Relaxed structures: amorphous Al61Mg39 oxynitride with 47% N

A learned potential made each cell by melting and quenching, and DFT then relaxed it at 0 K.

A cell of the glass, with its volume free (Al30Mg19N24O28), relaxed in r2SCAN+rVV10:
101
Lattice="10.4435 0 0 0 10.4435 0 0 0 10.4435" pbc="T T T"
O 2.951 6.106 0.09
O 1.942 3.53 0.425
N 3.911 9.242 0.443
O 7.114 2.181 0.55
Al 1.472 5.198 0.646
Mg 8.194 4.047 0.743
N 4.183 1.608 0.768
O 0.778 8.462 0.822
Mg 6.013 0.31 1.036
Mg 2.62 7.712 1.003
Mg 0.316 2.409 1.116
Al 3.663 3.382 1.097
O 7.839 9.713 1.064
N 8.13 6.046 1.438
Al 1.065 10.105 1.506
Mg 9.977 7.101 1.563
Mg 5.29 6.357 1.695
O 4.823 4.471 1.942
O 10.062 0.382 2.147
Mg 7.799 1.967 2.348
N 0.886 5.714 2.269
Al 3.999 9.233 2.423
Al 3.629 1.187 2.45
N 9.443 3.067 2.624
Al 8.673 9.759 2.577
O 2.885 2.754 2.741
N 3.841 7.455 2.845
N 2.413 10.234 2.783
N 5.089 0.157 2.964
Al 8.011 6.482 3.181
Al 10.284 4.528 3.298
N 8.932 8.124 3.404
Al 5.38 4.28 3.616
O 6.353 2.735 3.67
N 7.861 0.43 3.827
Mg 2.187 6.317 3.785
N 6.224 6.02 3.88
Mg 9.866 1.279 4.02
Al 6.147 0.946 4.163
Al 2.514 3.316 4.36
Al 4.848 7.29 4.392
N 8.916 5.376 4.491
Al 2.022 0.025 4.634
O 3.892 4.408 4.584
N 1.036 4.287 4.806
Mg 8.103 3.151 4.874
Al 10.154 8.51 4.86
Mg 7.555 9.001 4.908
N 0.307 10.2 4.973
O 2.378 1.74 5.161
N 1.008 7.268 5.246
Al 7.261 5.516 5.384
N 5.734 8.471 5.449
Al 0.053 5.707 5.554
O 3.683 6.903 5.845
O 5.622 0.91 5.935
O 9.35 2.081 5.871
N 6.639 3.969 6.089
O 8.955 8.688 6.247
N 2.991 9.846 6.154
Mg 0.38 3.156 6.443
Al 2.282 8.078 6.371
Al 4.825 9.715 6.416
Mg 3.797 4.909 6.513
Mg 9.535 0.179 6.595
Al 5.633 2.545 6.725
O 7.196 6.549 6.781
Al 2.864 1.257 6.912
O 3.888 2.879 6.945
Al 5.494 7.233 6.975
N 10.154 5.388 7.328
Mg 8.808 7.232 7.541
O 1.334 1.978 7.734
Al 6.648 4.695 7.903
N 5.097 5.709 7.922
O 4.93 8.64 7.931
O 1.509 7.835 8.05
O 2.482 4.999 8.115
O 6.485 2.679 8.269
Al 1.135 6.112 8.277
O 3.653 0.983 8.548
N 9.354 0.156 8.752
Mg 2.742 3.053 8.815
Al 9.567 4.615 8.943
Al 0.252 1.426 9.103
Mg 8.062 1.928 9.201
Al 3.92 5.439 9.214
N 7.826 5.05 9.263
O 8.494 7.91 9.387
Mg 0.558 9.134 9.352
O 6.384 10.113 9.549
N 9.792 2.943 9.685
Al 5.215 8.74 9.681
Al 8.093 9.61 9.746
Mg 5.429 2.309 9.808
O 4.271 3.856 9.85
O 0.319 5.742 9.842
Al 3.225 0.419 10.17
Al 7.555 6.594 10.236
N 1.364 0.562 10.334
O 5.883 7.233 10.411

A cell of the glass, with its volume free (Al31Mg19N25O28), relaxed in r2SCAN+rVV10:
103
Lattice="10.5693 0 0 0 10.5693 0 0 0 10.5693" pbc="T T T"
Al 7.965 1.874 0.208
Mg 3.295 4.03 0.238
Mg 0.885 1.06 0.288
O 8.21 3.573 0.355
O 6.452 6.763 0.493
Mg 3.009 9.616 0.516
Mg 6.671 4.732 0.606
O 9.472 0.942 0.674
Al 5.022 1.833 0.73
O 1.602 7.239 0.681
O 4.298 8.242 1.066
Al 10.412 7.082 1.214
Mg 9.145 9.533 1.186
O 6.983 9.331 1.396
N 10.083 5.326 1.567
N 6.658 1.614 1.673
Al 5.908 7.909 1.725
O 0.938 2.608 1.845
O 3.884 2.479 1.939
Al 1.192 4.491 1.939
Mg 3.056 7.015 1.949
O 1.747 10.37 1.949
N 2.958 5.07 1.998
Mg 9.807 1.769 2.499
Al 7.039 0.091 2.584
N 5.941 4.387 2.631
Mg 2.387 1.516 2.743
N 10.362 8.02 2.821
Al 4.099 4.06 2.896
O 8.737 0.097 3.102
Al 6.876 2.877 3.092
Al 9.428 4.781 3.178
Al 1.157 9.226 3.194
O 8.652 3.143 3.356
N 5.624 7.311 3.45
Al 6.484 5.714 3.699
O 2.319 7.792 3.653
N 0.579 4.953 3.912
O 8.277 5.897 3.931
Al 0.731 6.804 4.015
O 6.208 10.214 4.082
Mg 9.18 9.015 4.187
N 3.258 0.705 4.499
O 0.713 2.071 4.65
N 3.334 3.712 4.651
Al 6.213 8.541 4.673
N 0.36 9.97 4.738
N 6.073 2.364 4.789
Mg 3.846 7.132 4.775
Al 4.241 2.159 4.914
Al 1.386 3.716 4.964
Al 1.591 0.634 5.274
Mg 9.591 1.117 5.32
O 6.459 5.37 5.511
N 7.788 8.221 5.537
Al 6.427 0.695 5.591
Al 7.999 6.423 5.649
O 0.529 7.286 5.687
O 4.745 8.619 5.736
Al 3.748 10.173 5.909
Al 6.24 3.7 6.123
N 8.015 0.386 6.324
Al 0.658 8.944 6.327
O 3.432 6.173 6.392
Al 3.319 4.397 6.501
N 1.508 4.042 6.789
N 2.087 10.211 6.797
N 5.11 0.33 6.901
O 8.895 5.849 6.991
O 7.682 3.254 7.059
Mg 0.346 5.866 7.097
Al 8.254 9.248 7.142
O 10.035 1.801 7.25
N 4.809 3.582 7.301
Al 5.406 9.037 7.527
Al 8.258 1.613 7.671
N 10.027 9.213 7.69
Al 3.092 6.992 7.941
Al 0.554 3.062 8.005
Al 8.268 4.596 8.051
Mg 0.514 0.345 8.182
N 6.952 8.746 8.428
Mg 5.31 1.737 8.48
N 1.311 6.99 8.486
N 3.999 8.463 8.474
Mg 3.125 10.299 8.623
O 9.843 4.136 8.65
Al 5.135 4.585 8.82
O 6.849 5.223 8.933
N 7.305 1.31 9.194
O 1.239 1.932 9.155
Al 0.277 8.405 9.197
N 3.731 5.698 9.328
Mg 7.805 7.355 9.654
O 1.405 9.854 9.741
Al 1.919 6.063 9.936
Mg 4.848 7.332 9.915
Mg 6.402 10.163 9.893
N 4.416 0.524 10.151
O 5.139 3.411 10.253
O 1.407 4.465 10.47
N 9.545 8.007 10.46
Mg 9.995 4.166 10.555

A cell of the glass, with its volume free (Al30Mg19N24O28), relaxed in r2SCAN+rVV10:
101
Lattice="10.4966 0 0 0 10.4966 0 0 0 10.4966" pbc="T T T"
O 1.453 0.654 0.055
N 7.523 9.486 0.212
N 9.415 3.087 0.291
O 10.494 8.646 0.253
Mg 7.959 4.836 0.354
Al 3.183 0.95 0.473
Al 6.316 8.118 0.594
Mg 0.988 2.501 0.672
Al 2.593 5.261 0.661
Mg 6.65 0.705 1.02
Al 3.199 8.202 0.964
N 7.295 6.607 1.09
O 5.851 2.566 1.253
O 2.111 6.91 1.545
N 4.843 8 1.74
O 3.045 9.875 1.748
N 2.978 2.182 1.795
N 4.12 4.924 1.771
Mg 0.341 7.611 1.842
Mg 8.839 9.751 1.921
Al 9.159 2.477 1.993
Al 4.541 3.145 2.229
O 8.047 1.146 2.413
Mg 1.413 0.28 2.531
O 1.35 4.558 2.532
O 5.567 0.226 2.6
N 0.275 2.029 2.793
Al 8.007 6.844 2.75
O 0.099 9.318 2.789
Al 4.48 9.432 2.834
O 8.684 3.952 2.88
Mg 5.203 6.297 2.863
Al 1.924 2.892 3.088
O 9.756 6.415 3.053
O 7.915 8.543 3.243
Al 10.244 4.706 3.324
Mg 2.51 5.946 3.284
Al 6.645 1.137 3.609
O 5.743 2.738 3.847
O 6.894 5.938 3.858
Mg 7.246 3.972 4.22
O 4.177 9.049 4.523
Al 0.562 9.056 4.468
O 3.905 6.242 4.607
O 1.601 7.551 4.55
O 1.647 10.419 4.57
N 2.767 2.699 4.677
Mg 10.188 2.02 4.763
Al 7.989 9.095 4.953
N 7.14 0.262 5.111
N 0.269 4.424 5.095
Al 3.221 7.801 5.317
Mg 10.401 6.59 5.396
O 8.425 2.8 5.518
Al 2.36 1.098 5.633
Mg 4.631 2.67 5.572
Al 6.989 6.347 5.602
N 9.681 8.679 5.564
O 6.738 8.06 5.805
Al 1.725 3.594 5.93
O 8.602 5.735 5.945
Mg 5.428 9.748 5.925
Al 9.358 4.141 6.29
O 3.908 0.795 6.435
N 5.867 5.226 6.428
Al 4.103 5.65 6.366
Al 7.506 1.447 6.484
N 0.92 1.926 6.559
N 6.007 2.366 7.141
N 2.944 4.377 7.061
N 3.548 7.325 7.075
O 0.338 6.697 7.417
Al 9.996 8.431 7.384
Al 10.441 0.727 7.531
Al 6.218 4.068 7.725
N 8.661 0.872 7.836
Al 4.935 0.973 7.943
Mg 6.585 8.04 7.87
N 5.933 9.95 7.934
N 0.647 9.678 8.033
N 9.362 4.19 8.087
Mg 2.006 5.868 8.177
Al 9.276 6.084 8.179
N 8.498 7.733 8.224
Mg 2.788 3.119 8.677
Al 3.884 7.741 8.818
Al 7.41 10.395 8.987
Mg 8.441 2.524 9.066
N 4.102 1.694 9.487
N 6.329 4.279 9.504
O 5.53 7.538 9.506
Al 10.315 4.306 9.723
Al 1.122 9.565 9.743
O 6.933 1.459 9.751
O 3.333 6.251 9.763
O 2.842 8.826 9.824
Al 5.659 2.655 10.027
N 1.612 4.166 9.98
O 9.596 5.9 10.028
Mg 8.807 7.797 10.198
Mg 5.263 5.715 10.479

A cell of the glass, with its volume free (Al29Mg20N25O26), relaxed in r2SCAN+rVV10:
100
Lattice="10.4747 0 0 0 10.4747 0 0 0 10.4747" pbc="T T T"
N 5.131 2.047 0.209
N 8.487 2.813 0.209
N 8.414 5.853 0.295
Al 3.844 9.181 0.374
N 5.721 5.06 0.492
Al 8.299 1.013 0.628
Al 7.655 4.318 0.861
O 0.871 4.682 0.908
O 10.03 0.621 1
Mg 10.427 2.801 0.964
O 3.437 7.5 1.072
O 10.227 7.899 1.313
N 7.316 8.847 1.264
Mg 6.935 6.798 1.513
Mg 1.504 8.595 1.521
Mg 3.635 1.466 1.564
Al 6.058 2.291 1.797
Mg 9.959 5.954 1.89
N 4.295 10.025 1.939
O 7.144 0.927 1.962
Al 8.843 8.467 2.307
O 7.039 3.728 2.418
Al 6.147 9.901 2.384
Mg 1.819 4.257 2.558
O 1.581 10.255 2.596
Mg 5.11 4.573 2.681
Al 3.834 7.078 2.745
Al 0.108 0.668 2.887
N 0.631 2.475 2.94
N 4.731 2.501 3.03
O 3.365 5.373 2.981
O 5.596 6.917 3.133
N 8.458 6.89 3.188
O 9.322 9.851 3.318
Al 3.087 9.87 3.443
N 0.532 5.267 3.8
N 2.868 8.073 3.932
Al 10.209 3.663 4.017
N 5.925 10.01 4.191
Al 7.044 6.684 4.283
Al 4.952 1.232 4.397
Mg 7.008 3.35 4.353
Mg 2.417 5.904 4.715
Mg 9.808 6.568 4.768
N 3.327 0.517 4.882
O 10.466 0.762 5.036
Mg 4.647 8.314 5.043
N 8.875 3.175 5.062
Al 9.55 9.706 5.095
Mg 1.725 1.635 5.179
N 6.724 5.164 5.219
O 10.352 8.266 5.477
O 6.035 2.106 5.569
O 7.34 7.966 5.613
Mg 1.75 8.22 5.771
Al 6.745 9.711 5.755
O 4.082 6.625 5.905
Al 9.125 1.659 5.96
N 8.332 0.001 6.34
Al 5.429 5.588 6.385
O 1.527 6.185 6.483
Mg 8.131 4.33 6.597
O 4.34 4.185 6.73
O 5.267 9.227 6.746
Mg 3.672 0.037 6.828
O 1.465 2.318 6.959
O 9.074 6.068 6.992
Al 5.398 2.787 7.067
Al 7.768 7.344 7.273
O 2.324 9.211 7.274
Mg 3.142 5.611 7.546
O 9.055 2.506 7.643
Al 0.259 5.962 7.674
N 6.133 6.649 7.825
N 4.514 1.463 7.949
Al 4.997 8.099 8.131
Al 0.285 2.444 8.249
Al 8.727 10.183 8.162
Mg 2.912 2.56 8.278
N 6.543 3.612 8.371
O 0.463 4.394 8.487
O 10.28 0.427 8.636
O 3.481 7.287 8.736
N 8.243 8.473 8.684
Al 1.997 8.385 8.762
O 0.629 7.231 8.854
Al 7.83 2.465 8.999
Al 5.434 0.773 9.347
Mg 6.924 5.563 9.279
N 7.471 0.584 9.393
N 3.32 4.389 9.354
N 5.213 9.322 9.585
Al 5.04 3.682 9.827
N 1.306 2.268 9.864
Al 1.587 4.151 9.883
Al 7.04 9.18 9.946
Mg 9.495 7.398 9.987
Al 0.863 0.456 10.074
N 2.082 9.542 10.224
Mg 3.976 6.088 10.297

A cell of the glass, with its volume free (Al30Mg19N24O28), relaxed in r2SCAN+rVV10:
101
Lattice="10.5112 0 0 0 10.5112 0 0 0 10.5112" pbc="T T T"
N 6.803 8.806 0.051
O 9.728 9.162 0.062
Al 8.172 10.071 0.194
Al 5.528 3.346 0.381
O 0.301 5.481 0.371
Al 3.465 0.968 0.525
N 7.099 2.348 0.465
Al 1.075 3.776 0.531
O 1.775 1.724 0.574
N 3.836 9.731 0.76
O 10.128 3.004 1.14
O 4.475 2.119 1.227
Al 2.295 8.893 1.183
Al 4.759 6.076 1.292
Mg 7.48 7.195 1.278
Al 5.465 9.063 1.329
Al 8.411 3.21 1.428
N 8.187 5.077 1.417
Mg 0.163 1.238 1.743
O 2.242 4.458 1.708
N 5.34 4.488 1.846
O 2.131 7.263 1.819
N 8.757 0.182 1.947
Al 9.812 5.829 1.917
O 1.053 9.882 1.936
Al 9.856 9.165 1.961
N 5.545 7.41 2.141
Mg 6.888 1.254 2.292
N 9.195 7.507 2.262
Mg 3.714 3.421 2.401
O 5.864 10.159 2.663
Al 6.915 4.577 2.823
Al 2.013 5.845 2.88
N 7.832 2.963 3.285
N 0.237 5.636 3.589
O 0.322 1.582 3.741
Al 5.299 6.845 3.837
Mg 1.345 10.344 3.876
Al 9.668 7.347 4.012
O 10.228 9.127 4.009
Mg 9.105 0.405 4.07
N 3.507 5.996 4.096
O 3.141 2.929 4.181
Mg 9.663 3.208 4.185
O 6.555 5.659 4.157
Al 5.055 9.969 4.201
N 3.231 10.019 4.483
O 5.666 1.045 4.876
Mg 3.098 7.954 4.876
N 5.447 8.267 5.052
Al 4.261 1.989 5.209
Al 3.57 4.492 5.187
Mg 1.514 2.396 5.412
Mg 0.707 5.659 5.57
N 8.887 7.316 5.733
Mg 6.79 2.708 5.835
O 1.418 7.492 5.775
Mg 7.474 8.854 5.791
O 4.918 3.546 5.865
Mg 7.203 6.068 5.884
O 1.029 0.077 6.035
Mg 10.341 8.933 5.988
O 2.115 4.278 6.2
N 8.729 10.467 6.212
N 10.156 2.657 6.27
Al 2.788 10.329 6.264
O 7.689 4.347 6.529
O 3.226 1.528 6.568
Al 10.154 0.941 6.864
Al 5.084 8.206 6.925
Al 9.242 3.888 7.249
N 3.32 8.875 7.294
N 10.36 5.326 7.421
Al 9.401 6.866 7.55
Al 1.951 7.598 7.491
Al 7.391 0.223 7.598
N 6.498 9.166 7.587
N 6.584 1.846 7.712
N 5.515 6.621 7.785
Al 1.478 4.676 7.879
O 0.172 8.239 7.899
Mg 4.669 2.393 8.055
Mg 6.741 4.907 8.291
N 2.459 6.09 8.375
O 0.524 0.544 8.576
Al 4.245 5.736 8.827
N 8.132 6.611 8.821
O 8.615 3.587 8.913
Al 6.808 7.876 8.882
O 8.331 0.498 9.176
O 3.367 1.06 9.204
Al 7.586 2.158 9.235
O 1.428 3.431 9.203
Mg 3.634 9.466 9.23
Al 1.692 1.679 9.277
N 5.032 4.074 9.252
Al 0.304 9.364 9.274
Mg 9.083 5.234 9.897
O 1.797 8.66 9.936
Mg 1.965 6.585 10.35
O 3.985 6.584 10.383

A cell of the glass, with its volume free (Al31Mg19N25O28), relaxed in r2SCAN+rVV10:
103
Lattice="10.5511 0 0 0 10.5511 0 0 0 10.5511" pbc="T T T"
O 3.989 4.955 0.041
Mg 2.419 5.981 0.015
Mg 9.209 1.106 0.11
O 0.74 4.932 0.108
N 8.403 9.531 0.233
Al 0.931 3.095 0.338
N 5.454 0.449 0.358
N 5.172 8.338 0.449
Al 3.998 9.766 0.534
O 7.631 2.156 0.85
O 9.235 6.892 1.209
Mg 1.289 9.131 1.154
O 0.264 1.614 1.308
Al 0.168 6.046 1.331
Mg 2.307 1.349 1.396
Al 7.584 6.146 1.396
O 1.683 7.108 1.477
Al 8.792 8.63 1.777
O 2.212 3.302 1.859
Mg 4.007 4.287 1.857
O 5.433 5.863 2.068
Al 5.498 7.632 2.09
N 3.176 10.214 2.16
Al 7.632 2.905 2.433
Mg 5.268 0.925 2.454
N 7.91 4.736 2.506
N 10.261 9.406 2.506
N 7.31 7.863 2.677
N 5.608 3.019 2.894
Mg 10.047 0.879 2.956
O 0.343 5.599 3.036
Al 6.229 4.802 3.204
Al 1.768 6.632 3.226
O 3.042 5.452 3.533
N 8.538 2.024 3.742
Mg 9.065 5.882 3.654
N 4.688 7.996 3.715
Al 3.259 9.165 3.656
Mg 1.959 3.684 3.765
Al 6.437 8.623 4.242
Al 0.285 9.211 4.195
O 6.205 10.495 4.167
N 1.789 8.058 4.348
Al 4.256 6.334 4.543
Al 4.961 3.17 4.734
Al 7.395 1.186 4.903
N 3.286 2.414 4.901
N 5.603 5.048 4.899
N 0.535 0.422 4.973
O 3.387 10.164 5.106
O 0.774 3.626 5.314
Mg 9.851 2.143 5.406
Al 2.243 0.919 5.457
N 8.891 5.756 5.57
Mg 4.948 0.594 5.746
N 9.938 8.489 5.682
N 6.155 2.292 5.897
Mg 7.547 4.277 5.853
N 6.782 7.946 5.933
Al 0.956 7.629 6.104
N 8.443 0.512 6.176
Al 10.322 4.821 6.187
N 3.892 6.699 6.3
Al 8.552 7.416 6.251
Mg 3.521 8.687 6.399
Al 10.005 10.176 6.444
Mg 2.335 3.191 6.567
Al 5.654 6.136 6.682
O 9.357 3.413 6.874
N 0.905 6.034 7.025
O 1.775 8.755 7.215
O 2.292 1.284 7.268
O 4.784 9.883 7.325
Al 2.719 5.983 7.5
Al 6.164 8.743 7.493
N 6.543 4.751 7.601
Al 6.241 2.925 7.676
Al 8.151 0.508 7.94
O 3.042 4.333 7.856
O 8.672 7.409 8.177
O 5.892 7.163 8.255
N 9.899 10.379 8.357
Mg 3.779 0.615 8.633
Al 9.036 3.285 8.613
O 7.049 9.761 8.617
N 7.611 2.079 8.725
Al 7.488 5.927 8.738
Mg 10.353 6.227 8.793
Mg 1.065 1.011 8.881
O 5.047 2.29 8.892
O 2.852 6.995 9.013
Al 1.885 8.517 8.951
O 8.959 4.952 9.078
Al 9.311 8.861 9.265
Mg 3.626 3.491 9.421
O 10.32 2.523 9.552
O 0.323 7.971 9.691
Mg 5.048 6.571 9.946
N 2.513 9.92 9.924
Al 6.396 1.815 10.139
O 2.304 2.214 10.063
O 6.921 6.107 10.378
Al 6.577 9.526 10.438
